Relaxed structures: Ag2AlGaSTe3

In Ag2AlGaSTe3, every Ga atom was replaced by Sc or In. Each began in the structure of Ag2AlGaSTe3, and the atoms and the lattice relaxed within its symmetry.

Ag2ScAlSTe3 (P1), relaxed in PBEsol (VASP):
8
Lattice="6.9051 -3.0436 0.0388 6.8631 2.9616 0.0803 -2.8525 0.0535 5.4805" pbc="T T T"
Te 6.773 1.248 0.136
Ag 11.69 -0.015 0.958
Te 2.655 1.384 1.448
Al 7.464 -0.257 2.186
S 5.667 -1.538 2.734
Sc 3.629 -0.346 3.394
Te 8.113 1.35 4.139
Ag -0.916 -0.003 4.677

Ag2ScAlSTe3 (P1), relaxed in r2SCAN (VASP):
8
Lattice="6.8892 -3.135 0.0408 6.8445 3.0443 0.0739 -2.8473 0.0483 5.5462" pbc="T T T"
Te 6.778 1.254 0.158
Ag 11.672 -0.036 0.987
Te 2.611 1.432 1.454
Al 7.424 -0.277 2.204
S 5.625 -1.533 2.783
Sc 3.586 -0.292 3.428
Te 8.127 1.318 4.158
Ag -0.868 -0.039 4.71

Ag2AlInSTe3 (P1), relaxed in PBEsol (VASP):
8
Lattice="6.7052 -3.1342 0.0645 6.6851 3.0925 0.0663 -2.7688 0.0105 5.5065" pbc="T T T"
Te 6.724 1.336 0.171
Ag 11.455 -0.036 1.015
Te 2.586 1.463 1.359
Al 7.198 -0.294 2.196
S 5.409 -1.577 2.789
In 3.36 -0.226 3.435
Te 7.897 1.253 4.209
Ag -0.765 -0.012 4.622

Ag2AlInSTe3 (P1), relaxed in r2SCAN (VASP):
8
Lattice="6.7201 -3.1855 0.0349 6.702 3.1476 0.0341 -2.8015 0.0072 5.5737" pbc="T T T"
Te 6.734 1.322 0.146
Ag 11.473 -0.04 0.979
Te 2.561 1.485 1.388
Al 7.204 -0.289 2.182
S 5.418 -1.553 2.787
In 3.353 -0.226 3.453
Te 7.919 1.27 4.181
Ag -0.786 -0.025 4.667

Ag2ScAlSTe3 (P1), held on the lattice of Ag2AlGaSTe3, relaxed in HSE06 (VASP):
8
Lattice="6.5102 -3.1515 -0.0086 6.5048 3.1399 -0.0108 -2.7531 0.0004 5.5209" pbc="T T T"
Te 6.418 1.301 0.104
Ag 11.052 0.068 0.877
Te 2.497 1.447 1.375
Al 7.022 -0.252 2.099
S 5.296 -1.548 2.727
Sc 3.347 -0.26 3.376
Te 7.68 1.331 4.032
Ag -0.89 -0.075 4.656

Ag2ScAlSTe3 (P1), held on the lattice of Ag2AlGaSTe3, relaxed in PBEsol (VASP):
8
Lattice="6.5129 -3.0895 0.0355 6.5067 3.0765 0.0326 -2.7172 0.0002 5.428" pbc="T T T"
Te 6.364 1.371 0.186
Ag 10.955 0.079 1.096
Te 2.474 1.33 1.239
Al 7.099 -0.232 2.117
S 5.341 -1.499 2.763
Sc 3.416 -0.168 3.349
Te 7.806 1.297 4.092
Ag -0.89 -0.213 4.427

Ag2ScAlSTe3 (P1), held on the lattice of Ag2AlGaSTe3, relaxed in r2SCAN (VASP):
8
Lattice="6.5095 -3.1445 -0.0052 6.5043 3.1333 -0.0078 -2.7501 0 5.498" pbc="T T T"
Te 6.409 1.353 0.124
Ag 11.001 0.054 0.987
Te 2.465 1.397 1.308
Al 7.05 -0.237 2.088
S 5.306 -1.504 2.728
Sc 3.35 -0.216 3.373
Te 7.735 1.299 4.057
Ag -0.888 -0.137 4.526
